Relaxed structures from a DFT study of these cases:
- an O vacancy near the interface of amorphous HfO2 on amorphous InGaZnO4
- an O vacancy with added 2 F near the interface of amorphous HfO2 on amorphous InGaZnO4

They can include metastable forms and reference structures, such as a clean host or a free molecule. Learned potentials proposed many of the starting structures, and made any amorphous part.

A periodic cell (F2Ga20Hf40In20O159Zn20, charge +2), relaxed in r2SCAN:
261
Lattice="11 0 0 0 11 0 0 0 26.3517" pbc="T T T"
O 7.868 1.032 0.103
O 6.075 8.402 0.117
In 1.74 9.318 0.234
O 4.41 5.726 0.447
O 5.211 0.096 0.459
Ga 0.887 4.371 0.717
O 3.452 8.266 0.679
In 9.534 2.195 0.902
O 10.383 5.609 0.885
Zn 5.239 2.048 0.989
O 0.219 7.975 1.127
Zn 7.002 7.52 1.606
O 7.617 9.789 1.571
O 7.196 5.43 1.706
In 4.848 9.571 1.81
O 0.766 10.308 1.847
In 1.885 1.066 1.893
In 9.722 9.581 1.859
Zn 7.269 0.613 2.045
O 0.783 2.881 1.994
O 1.873 5.407 1.969
O 3.671 2.165 2.167
Ga 9.019 5.516 2.237
O 6.668 2.418 2.337
In 3.672 6.607 2.263
O 8.795 7.468 2.29
Ga 0.679 6.795 2.482
O 9.251 0.844 2.643
O 9.236 3.665 2.648
O 5.395 7.768 2.792
O 3.229 10.48 2.808
Zn 2.936 3.78 2.859
Zn 6.254 4.196 2.943
O 2.003 7.857 3.14
O 4.538 4.821 3.435
O 5.883 10.902 3.359
O 10.47 5.948 3.631
Ga 1.653 9.652 3.562
Zn 4.246 0.967 3.69
In 0.108 3.853 3.81
Zn 8.222 2.443 3.915
O 10.333 9.283 3.919
O 1.222 0.641 4.082
O 7.686 5.971 4.534
In 9.142 7.597 4.532
In 10.203 0.346 4.61
O 2.002 4.021 4.559
O 3.709 6.778 4.848
In 5.822 7.193 4.773
Ga 6.855 10.382 4.814
O 6.779 3.26 5.024
O 7.316 8.66 4.963
O 8.179 0.664 5.239
O 10.146 2.627 5.173
O 3.748 1.773 5.358
O 2.167 9.488 5.389
In 3.701 4.758 5.506
Ga 7.276 4.799 5.901
Ga 3.004 7.981 6.003
In 2.047 0.63 6.07
Zn 5.441 2.133 6.057
O 5.955 0.058 6.29
O 5.653 5.597 6.31
O 9.871 7.498 6.504
O 10.991 10.692 6.489
O 4.762 8.392 6.674
Zn 0.379 8.755 6.779
Ga 10.58 3.024 6.935
Ga 7.724 0.908 7.107
O 1.807 7.39 7.238
O 0.032 4.747 7.358
O 8.313 4.834 7.422
Ga 4.873 10.069 7.42
O 3.315 4.453 7.519
O 0.978 1.911 7.555
Ga 9.72 6.067 7.607
O 6.42 2.175 7.732
O 3.176 10.752 7.698
O 9.158 2.116 7.766
Zn 5.57 6.92 7.755
Zn 1.73 5.567 7.907
O 8.47 10.515 8.051
In 10.403 0.34 8.432
O 7.194 7.162 8.754
O 0.595 9.456 8.804
In 7.785 3.408 8.974
O 5.789 10.289 8.976
Zn 2.01 2.19 9.126
Ga 4.189 4.49 9.222
Ga 2.353 10.016 9.214
O 4.526 6.357 9.279
O 10.226 6.647 9.343
In 7.585 9.098 9.256
Zn 5.462 1.309 9.36
O 3.905 2.667 9.551
O 2.238 5.485 9.882
O 3.595 8.847 9.882
O 6.093 4.396 10.095
Ga 10.903 8.291 10.073
O 2.048 0.456 10.239
O 7.12 1.844 10.254
O 10.098 0.88 10.389
Ga 3.108 7.119 10.436
O 9.067 3.937 10.557
In 6.288 6.505 10.647
O 9.278 8.995 10.6
Ga 9.564 5.685 10.791
O 1.29 2.74 10.869
O 4.808 0.529 11.007
Ga 4.886 9.726 10.976
O 1.385 7.895 11.119
O 6.451 8.693 11.099
Ga 1.537 4.464 11.314
In 8.342 0.663 11.37
Zn 0.638 0.607 11.594
In 3.375 1.948 11.605
Zn 6.523 3.193 11.711
O 8.161 6.422 11.702
O 10.963 5.228 11.922
O 4.439 6.812 11.867
O 3.259 4.173 11.98
In 9.775 3.26 12.498
In 8.641 8.476 12.557
O 0.187 9.935 12.584
F 5.074 2.465 12.742
O 4.29 9.517 12.762
O 7.878 2.213 12.878
Ga 3.669 5.576 12.994
Ga 1.043 8.348 12.975
O 8.044 10.522 13.02
O 2.506 0.998 13.246
O 10.701 1.565 13.191
F 6.296 4.699 13.261
O 10.432 7.454 13.397
Zn 5.574 8.343 13.447
O 2.116 6.642 13.464
O 1.097 3.898 13.693
Zn 7.885 5.95 13.871
O 7.265 7.744 13.898
O 9.377 4.635 14.039
Zn 10.185 10.743 13.964
Zn 3.257 10.381 14.113
Hf 0.24 5.694 14.178
Hf 1.368 2.111 14.482
Hf 7.359 1.027 14.628
O 4.221 5.569 14.741
O 1.861 8.834 14.708
O 5.68 2.321 15.231
O 4.757 8.26 15.28
Hf 5.638 4.298 15.405
Hf 3.017 7.234 15.387
O 8.873 10.902 15.407
O 0.589 0.299 15.506
O 8.404 2.389 15.717
O 7.324 5.255 15.725
O 6.027 10.862 15.714
O 2.836 2.606 15.853
O 1.645 5.732 15.855
O 10.18 6.022 15.941
O 0.052 2.772 15.988
O 3.281 10.756 16.021
Hf 9.179 4.265 16.24
Hf 4.484 1.278 16.549
Hf 9.936 1.153 16.586
Hf 1.286 9.793 16.738
Hf 5.864 9.078 16.779
O 7.518 8.057 16.949
O 10.797 8.288 17.142
O 2.4 7.936 17.184
O 5.355 4.354 17.338
Hf 1.744 3.366 17.498
Hf 0.566 6.432 17.467
O 10.871 4.364 17.669
O 10.483 10.631 17.847
O 5.058 7.442 17.861
O 8.291 4.629 17.996
O 5.829 1.495 18.06
Hf 6.758 6.133 18.129
Hf 9.041 8.776 18.165
O 9.319 2.007 18.321
O 3.46 2.31 18.275
O 2.251 10.334 18.357
O 5.103 9.952 18.519
O 2.096 5.171 18.56
O 7.951 10.428 18.563
O 1.017 2.041 18.733
Hf 3.537 8.549 19.029
Hf 5.214 3.259 19.147
O 8.12 7.201 19.211
Hf 9.832 3.8 19.334
O 10.583 6.153 19.341
Hf 9.668 0.449 19.666
Hf 2.548 0.883 19.712
O 5.838 5.334 19.697
O 1.662 7.807 19.709
Hf 6.307 0.284 19.761
O 9.972 8.966 19.998
O 6.828 2.526 20.174
O 4.548 1.292 20.391
Hf 1.388 5.792 20.386
O 0.507 0.197 20.638
O 8.635 4.8 20.568
O 2.99 9.952 20.627
O 4.278 7.629 20.657
O 9.674 2.233 20.792
O 4.161 3.855 20.783
O 0.42 4.066 20.754
O 8.102 0.195 20.937
Hf 9.259 6.712 20.929
Hf 0.791 9.147 21.062
O 2.267 2.026 21.419
O 5.98 9.945 21.455
Hf 4.684 5.742 21.577
Hf 7.541 3.545 21.744
O 0.164 7.049 21.77
Hf 0.374 2.265 21.892
O 7.894 7.845 21.871
O 2.562 5.962 21.992
Hf 4.124 2.354 22.319
O 6.517 5.213 22.294
Hf 4.182 9.239 22.259
Hf 7.901 9.798 22.403
O 2.082 8.706 22.622
O 10.059 9.576 22.592
O 4.023 0.24 22.845
O 6.163 2.432 22.895
O 8.963 5.673 22.887
O 5.093 7.388 23.103
O 4.154 4.304 23.201
O 8.704 2.921 23.286
O 0.602 0.833 23.471
O 0.403 3.418 23.54
Hf 1.53 6.975 23.46
Hf 7.254 6.737 23.562
O 8.507 0.135 24.045
O 7.256 8.774 24.125
O 3.275 2.147 24.308
Hf 9.693 4.433 24.372
Hf 10.4 10.437 24.394
O 3.968 9.276 24.521
O 6.118 0.317 24.565
Hf 7.298 2.011 24.586
O 0.091 6.04 24.616
O 2.955 6.341 24.719
Hf 4.117 0.257 24.868
O 5.876 5.83 24.889
O 0.6 8.647 24.897
Hf 1.2 2.082 25.015
Hf 4.004 4.347 25.16
O 8.467 6.348 25.289
Hf 4.572 7.428 25.322
O 5.586 3.077 25.726
O 8.249 3.592 25.66
Hf 7.26 10.029 25.779
O 10.784 0.833 25.945
O 10.754 3.363 25.937
Hf 10.146 7.284 25.884
O 9.29 9.269 25.942
O 2.27 3.705 26.016
O 2.378 0.393 26.106
Zn 6.861 4.848 26.255

A periodic cell (F2Ga20Hf40In20O159Zn20), relaxed in r2SCAN:
261
Lattice="11 0 0 0 11 0 0 0 26.3517" pbc="T T T"
O 7.865 1.036 0.072
O 6.021 8.382 0.143
In 1.711 9.304 0.239
O 4.342 5.688 0.439
O 5.18 0.074 0.46
Ga 0.841 4.332 0.717
O 3.413 8.245 0.68
O 10.337 5.568 0.836
In 9.519 2.145 0.902
Zn 5.215 2.012 1.011
O 0.194 7.93 1.144
Zn 6.922 7.456 1.628
O 7.611 9.777 1.555
O 7.138 5.404 1.71
In 4.848 9.548 1.82
In 1.86 1.051 1.871
In 9.672 9.515 1.879
O 0.723 10.279 1.856
O 0.711 2.83 1.967
O 1.799 5.352 2.019
Zn 7.257 0.594 2.095
O 3.627 2.174 2.191
Ga 8.973 5.5 2.187
In 3.625 6.566 2.216
O 8.739 7.427 2.31
O 6.6 2.408 2.358
Ga 0.65 6.786 2.528
O 9.207 3.668 2.608
O 9.231 0.882 2.691
O 5.31 7.73 2.832
O 3.207 10.493 2.752
Zn 2.939 3.775 2.944
Zn 6.187 4.177 2.969
O 1.998 7.832 3.161
O 5.825 10.849 3.411
O 4.495 4.861 3.507
Ga 1.68 9.649 3.539
O 10.427 5.927 3.64
Zn 4.231 0.968 3.7
In 0.073 3.84 3.766
Zn 8.193 2.436 3.86
O 10.256 9.255 3.944
O 1.209 0.63 4.074
In 9.05 7.565 4.534
In 10.194 0.328 4.61
O 1.943 3.961 4.62
O 7.58 5.951 4.588
In 5.711 7.112 4.811
Ga 6.803 10.329 4.852
O 6.786 3.218 5.016
O 3.608 6.711 5.016
O 7.217 8.594 5.001
O 10.109 2.651 5.156
O 8.179 0.568 5.278
O 2.266 9.537 5.331
O 3.76 1.798 5.393
In 3.599 4.693 5.646
Ga 7.215 4.745 5.931
In 2.054 0.596 6.06
Zn 5.49 2.067 6.076
Ga 2.956 8.024 6.067
O 5.927 0.02 6.332
O 5.563 5.469 6.404
O 9.802 7.51 6.513
O 10.992 10.713 6.515
O 4.724 8.354 6.754
Ga 10.621 3.082 6.881
Zn 0.243 8.803 6.861
Ga 7.814 0.865 7.12
O 1.715 7.523 7.295
O 0.022 4.794 7.436
O 8.305 4.848 7.415
O 1.019 1.947 7.466
Ga 4.842 10.047 7.473
Ga 9.684 6.099 7.638
O 6.573 2.167 7.681
O 3.13 4.409 7.718
O 3.124 10.687 7.725
O 9.265 2.123 7.762
Zn 5.494 6.854 7.813
Zn 1.697 5.739 8.033
O 8.547 10.556 8.187
In 10.496 0.471 8.511
Zn 2.29 2.774 8.611
O 7.136 7.185 8.778
In 7.873 3.372 8.926
O 0.529 9.548 8.869
O 5.793 10.306 8.994
O 4.133 2.528 9.312
In 7.545 9.112 9.297
Ga 2.342 9.961 9.269
Zn 5.642 1.24 9.387
O 4.495 6.269 9.363
O 10.117 6.775 9.384
Ga 4.403 4.391 9.532
O 3.678 8.861 9.908
O 1.923 5.89 9.973
O 6.258 4.385 10.107
Ga 10.833 8.398 10.159
O 7.297 1.799 10.27
O 2.144 0.324 10.404
O 1.471 2.849 10.438
O 10.145 1.04 10.507
O 9.052 3.965 10.553
Ga 3.112 7.204 10.557
In 6.273 6.552 10.69
O 9.212 9.144 10.734
Ga 9.567 5.705 10.802
Ga 1.598 4.499 11.145
O 1.373 8.186 11.147
O 6.419 8.731 11.137
Ga 4.868 9.82 11.135
O 5.047 0.643 11.235
In 3.349 1.833 11.271
O 3.584 4.217 11.306
In 8.396 0.474 11.403
Zn 0.694 0.59 11.597
Zn 6.844 3.165 11.661
O 8.17 6.453 11.702
O 10.977 5.15 11.881
O 4.419 6.718 11.949
In 9.886 3.164 12.377
In 8.614 8.52 12.726
O 0.148 10.05 12.678
O 4.135 9.37 12.777
O 8.087 2.134 12.877
Ga 3.599 5.285 12.907
F 6.3 4.512 13.016
Ga 1.09 8.486 13.009
O 2.821 1.039 13.23
O 0.299 1.891 13.168
O 1.835 4.298 13.243
O 7.996 10.513 13.159
O 2.081 6.823 13.416
O 10.46 7.506 13.352
Zn 5.417 8.096 13.408
F 4.182 3.321 13.578
Zn 7.786 5.829 13.677
O 9.475 4.617 13.896
O 7.178 7.633 13.873
Hf 0.248 5.765 14.026
Zn 10.882 0.104 14.175
Hf 2.117 2.564 14.245
Zn 3.394 10.393 14.208
O 4.218 5.665 14.615
Hf 7.773 0.959 14.732
O 1.831 8.933 14.802
O 6.076 2.267 15.177
Hf 5.393 4.165 15.324
Hf 2.968 7.237 15.311
O 4.703 8.237 15.285
O 9.424 0.091 15.44
O 7.16 5.11 15.452
O 1.025 0.303 15.747
O 8.927 2.478 15.693
O 1.626 5.657 15.728
O 0.825 2.815 15.753
O 10.165 6.06 15.795
O 3.449 2.865 15.874
O 6.533 10.867 15.913
O 3.933 10.696 16.041
Hf 8.982 4.436 16.094
Hf 4.883 1.311 16.563
Hf 10.473 1.431 16.709
Hf 5.722 9.161 16.741
Hf 1.104 9.639 16.851
O 7.376 8.065 16.973
O 2.257 7.803 17.163
O 10.645 8.176 17.188
O 5.371 4.339 17.315
Hf 1.967 3.374 17.403
Hf 0.504 6.323 17.358
O 10.779 4.185 17.465
O 8.191 4.737 17.894
O 4.933 7.46 17.88
O 10.478 10.617 17.877
Hf 6.594 6.18 18.126
O 5.999 1.525 18.167
Hf 8.917 8.74 18.178
O 1.06 1.884 18.346
O 9.33 1.981 18.327
O 3.531 2.276 18.307
O 2.301 10.235 18.287
O 2.034 5.158 18.48
O 5.104 9.95 18.593
O 7.933 10.406 18.675
Hf 3.487 8.514 19.028
Hf 5.25 3.277 19.197
Hf 9.771 3.825 19.243
O 10.534 6.043 19.235
O 8.002 7.199 19.223
Hf 9.573 0.458 19.643
Hf 2.572 0.824 19.642
O 5.724 5.373 19.695
O 1.617 7.792 19.727
Hf 6.282 0.231 19.841
O 9.921 8.798 20.008
O 6.835 2.614 20.258
Hf 1.331 5.771 20.335
O 4.559 1.272 20.41
O 8.575 4.812 20.475
O 0.45 0.178 20.555
O 0.428 3.985 20.602
O 2.957 9.964 20.619
O 4.214 7.631 20.687
O 9.639 2.258 20.775
O 4.121 3.836 20.787
Hf 9.205 6.71 20.866
O 8.071 0.195 21.014
Hf 0.711 9.136 21.061
O 2.238 1.98 21.324
O 5.961 9.889 21.506
Hf 4.622 5.734 21.591
O 0.105 6.947 21.731
Hf 7.593 3.602 21.815
Hf 0.35 2.24 21.851
O 7.908 7.802 21.916
O 2.497 5.906 21.954
Hf 4.11 2.337 22.312
O 6.453 5.219 22.272
Hf 4.13 9.217 22.271
Hf 7.866 9.761 22.445
O 2.024 8.666 22.593
O 10.071 9.533 22.572
O 3.995 0.225 22.847
O 8.863 5.49 22.838
O 6.144 2.459 22.91
O 5.038 7.377 23.11
O 4.104 4.29 23.205
O 8.722 2.826 23.331
O 0.575 0.805 23.432
Hf 1.496 6.925 23.428
O 0.396 3.4 23.492
Hf 7.209 6.69 23.574
O 8.497 0.06 24.049
O 7.204 8.731 24.151
O 3.236 2.125 24.292
Hf 9.65 4.405 24.387
Hf 10.388 10.402 24.39
O 3.921 9.262 24.521
O 6.104 0.287 24.558
Hf 7.278 1.985 24.6
O 0.056 6.011 24.575
O 2.916 6.327 24.695
Hf 4.105 0.24 24.871
O 5.857 5.818 24.901
O 0.59 8.614 24.898
Hf 1.173 2.057 24.976
Hf 3.959 4.329 25.168
O 8.482 6.342 25.226
Hf 4.545 7.405 25.323
O 8.186 3.609 25.647
O 5.525 3.048 25.738
Hf 7.246 10.01 25.809
O 10.784 0.785 25.919
O 10.718 3.31 25.912
Hf 10.139 7.261 25.867
O 9.28 9.228 25.93
O 2.218 3.686 26.004
O 2.358 0.379 26.105
Zn 6.758 4.779 26.284

A periodic cell (F2Ga20Hf40In20O159Zn20), relaxed in r2SCAN:
261
Lattice="11 0 0 0 11 0 0 0 26.3517" pbc="T T T"
O 7.868 1.034 0.069
O 6.024 8.381 0.14
In 1.714 9.303 0.236
O 4.345 5.687 0.436
O 5.183 0.073 0.458
Ga 0.845 4.331 0.715
O 3.416 8.244 0.677
O 10.34 5.567 0.833
In 9.522 2.144 0.899
Zn 5.219 2.011 1.008
O 0.197 7.929 1.142
Zn 6.925 7.456 1.625
O 7.614 9.775 1.552
O 7.141 5.403 1.708
In 4.851 9.547 1.817
In 1.863 1.05 1.869
In 9.675 9.514 1.877
O 0.726 10.278 1.854
O 0.715 2.83 1.965
O 1.802 5.352 2.017
Zn 7.26 0.592 2.093
O 3.63 2.174 2.189
Ga 8.977 5.499 2.185
In 3.628 6.565 2.213
O 8.742 7.426 2.307
O 6.603 2.406 2.357
Ga 0.653 6.785 2.526
O 9.21 3.667 2.606
O 9.234 0.88 2.688
O 3.21 10.492 2.75
O 5.313 7.729 2.83
Zn 2.942 3.774 2.942
Zn 6.19 4.176 2.965
O 2.001 7.831 3.159
O 5.828 10.848 3.408
O 4.498 4.86 3.504
Ga 1.684 9.648 3.536
O 10.43 5.926 3.637
Zn 4.234 0.968 3.697
In 0.076 3.839 3.763
Zn 8.195 2.435 3.858
O 10.258 9.254 3.942
O 1.212 0.629 4.072
In 9.052 7.563 4.532
In 10.197 0.327 4.607
O 1.946 3.96 4.617
O 7.583 5.95 4.585
In 5.714 7.11 4.808
Ga 6.805 10.328 4.85
O 6.789 3.217 5.014
O 3.611 6.71 5.014
O 7.22 8.592 4.999
O 10.113 2.65 5.154
O 8.182 0.567 5.276
O 2.27 9.536 5.328
O 3.762 1.798 5.39
In 3.602 4.692 5.645
Ga 7.218 4.744 5.929
In 2.057 0.595 6.058
Zn 5.493 2.067 6.074
Ga 2.959 8.023 6.066
O 5.93 0.019 6.33
O 5.566 5.468 6.401
O 9.804 7.51 6.511
O 10.996 10.712 6.512
O 4.726 8.354 6.753
Ga 10.624 3.081 6.879
Zn 0.246 8.803 6.859
Ga 7.816 0.865 7.117
O 1.718 7.523 7.292
O 0.025 4.793 7.434
O 8.308 4.847 7.413
O 1.022 1.947 7.464
Ga 4.845 10.047 7.472
Ga 9.686 6.098 7.636
O 6.575 2.166 7.68
O 3.133 4.409 7.717
O 3.127 10.687 7.723
O 9.268 2.122 7.759
Zn 5.497 6.854 7.811
Zn 1.7 5.738 8.031
O 8.55 10.555 8.184
In 10.499 0.47 8.508
Zn 2.293 2.773 8.609
O 7.138 7.185 8.776
In 7.875 3.371 8.924
O 0.532 9.548 8.867
O 5.795 10.306 8.993
O 4.136 2.528 9.311
In 7.548 9.112 9.295
Ga 2.345 9.961 9.267
Zn 5.644 1.24 9.385
O 4.497 6.269 9.361
O 10.119 6.774 9.382
Ga 4.405 4.391 9.532
O 3.681 8.86 9.905
O 1.925 5.89 9.97
O 6.261 4.384 10.107
Ga 10.836 8.397 10.157
O 7.3 1.799 10.268
O 2.149 0.323 10.403
O 1.474 2.848 10.437
O 10.149 1.038 10.504
O 9.055 3.965 10.551
Ga 3.115 7.204 10.554
In 6.276 6.552 10.688
O 9.215 9.143 10.732
Ga 9.569 5.704 10.8
Ga 1.6 4.499 11.142
O 1.377 8.185 11.144
O 6.422 8.732 11.135
Ga 4.87 9.82 11.133
O 5.051 0.644 11.234
In 3.352 1.833 11.271
O 3.585 4.218 11.305
In 8.399 0.474 11.401
Zn 0.697 0.591 11.594
Zn 6.847 3.164 11.66
O 8.173 6.453 11.7
O 10.979 5.151 11.879
O 4.422 6.719 11.946
In 9.888 3.164 12.375
In 8.617 8.52 12.724
O 0.152 10.05 12.675
O 4.137 9.37 12.774
O 8.09 2.134 12.875
Ga 3.599 5.287 12.905
F 6.303 4.51 13.017
Ga 1.094 8.486 13.007
O 2.824 1.039 13.229
O 0.301 1.89 13.165
O 1.836 4.297 13.241
O 8 10.513 13.157
O 10.463 7.506 13.349
O 2.086 6.822 13.412
Zn 5.42 8.096 13.405
F 4.184 3.32 13.576
Zn 7.788 5.829 13.676
O 9.477 4.617 13.894
O 7.181 7.633 13.871
Hf 0.25 5.764 14.023
Zn 10.885 0.104 14.172
Hf 2.12 2.564 14.243
Zn 3.398 10.393 14.206
O 4.22 5.665 14.614
Hf 7.776 0.958 14.73
O 1.834 8.931 14.8
O 6.08 2.266 15.175
Hf 5.397 4.164 15.32
Hf 2.971 7.236 15.31
O 4.706 8.238 15.282
O 9.427 0.09 15.438
O 7.163 5.111 15.451
O 1.028 0.302 15.745
O 8.93 2.478 15.69
O 1.628 5.657 15.726
O 0.829 2.814 15.751
O 10.168 6.06 15.793
O 3.452 2.865 15.872
O 6.536 10.866 15.911
O 3.937 10.695 16.04
Hf 8.985 4.436 16.092
Hf 4.886 1.311 16.561
Hf 10.477 1.431 16.706
Hf 5.725 9.161 16.738
Hf 1.107 9.638 16.849
O 7.379 8.065 16.97
O 2.26 7.803 17.162
O 10.648 8.175 17.186
O 5.374 4.338 17.312
Hf 1.97 3.373 17.401
Hf 0.507 6.322 17.356
O 10.781 4.183 17.462
O 8.193 4.735 17.893
O 4.936 7.459 17.877
O 10.481 10.616 17.875
Hf 6.597 6.178 18.122
O 6.001 1.524 18.165
Hf 8.92 8.739 18.175
O 1.063 1.883 18.345
O 9.333 1.98 18.325
O 3.534 2.275 18.305
O 2.304 10.234 18.284
O 2.037 5.157 18.477
O 5.107 9.948 18.591
O 7.936 10.405 18.673
Hf 3.49 8.513 19.026
Hf 5.253 3.276 19.194
Hf 9.774 3.824 19.24
O 10.536 6.041 19.233
O 8.005 7.198 19.22
Hf 9.576 0.457 19.64
Hf 2.575 0.823 19.639
O 5.727 5.372 19.692
O 1.62 7.791 19.724
Hf 6.285 0.23 19.838
O 9.923 8.796 20.005
O 6.838 2.613 20.255
Hf 1.333 5.77 20.333
O 4.562 1.271 20.408
O 8.578 4.811 20.473
O 0.453 0.177 20.552
O 0.432 3.983 20.6
O 2.96 9.963 20.616
O 4.217 7.629 20.684
O 9.642 2.257 20.773
O 4.124 3.835 20.784
Hf 9.208 6.709 20.862
O 8.074 0.193 21.012
Hf 0.713 9.135 21.058
O 2.241 1.978 21.321
O 5.964 9.888 21.503
Hf 4.625 5.732 21.588
O 0.108 6.945 21.729
Hf 0.353 2.239 21.849
Hf 7.597 3.601 21.813
O 7.911 7.801 21.914
O 2.499 5.905 21.951
Hf 4.113 2.336 22.309
O 6.456 5.218 22.269
Hf 4.133 9.216 22.269
Hf 7.869 9.76 22.442
O 2.027 8.665 22.59
O 10.074 9.531 22.57
O 3.999 0.224 22.844
O 8.865 5.488 22.836
O 6.147 2.458 22.907
O 5.041 7.376 23.108
O 4.107 4.289 23.202
O 8.725 2.824 23.329
O 0.578 0.804 23.43
Hf 1.498 6.923 23.425
O 0.399 3.399 23.49
Hf 7.212 6.689 23.571
O 8.5 0.059 24.047
O 7.207 8.73 24.149
O 3.239 2.124 24.29
Hf 9.653 4.404 24.385
Hf 10.391 10.401 24.387
O 3.924 9.261 24.518
O 6.107 0.286 24.556
Hf 7.28 1.984 24.598
O 0.059 6.01 24.572
O 2.919 6.326 24.693
Hf 4.108 0.238 24.868
O 5.86 5.817 24.898
O 0.593 8.613 24.896
Hf 1.176 2.056 24.973
Hf 3.962 4.328 25.165
O 8.485 6.341 25.224
Hf 4.548 7.404 25.32
O 8.189 3.607 25.645
O 5.528 3.046 25.735
Hf 7.249 10.008 25.806
O 10.787 0.783 25.917
O 10.721 3.308 25.91
Hf 10.142 7.26 25.865
O 9.283 9.227 25.927
O 2.221 3.685 26.001
O 2.361 0.378 26.102
Zn 6.763 4.778 26.281
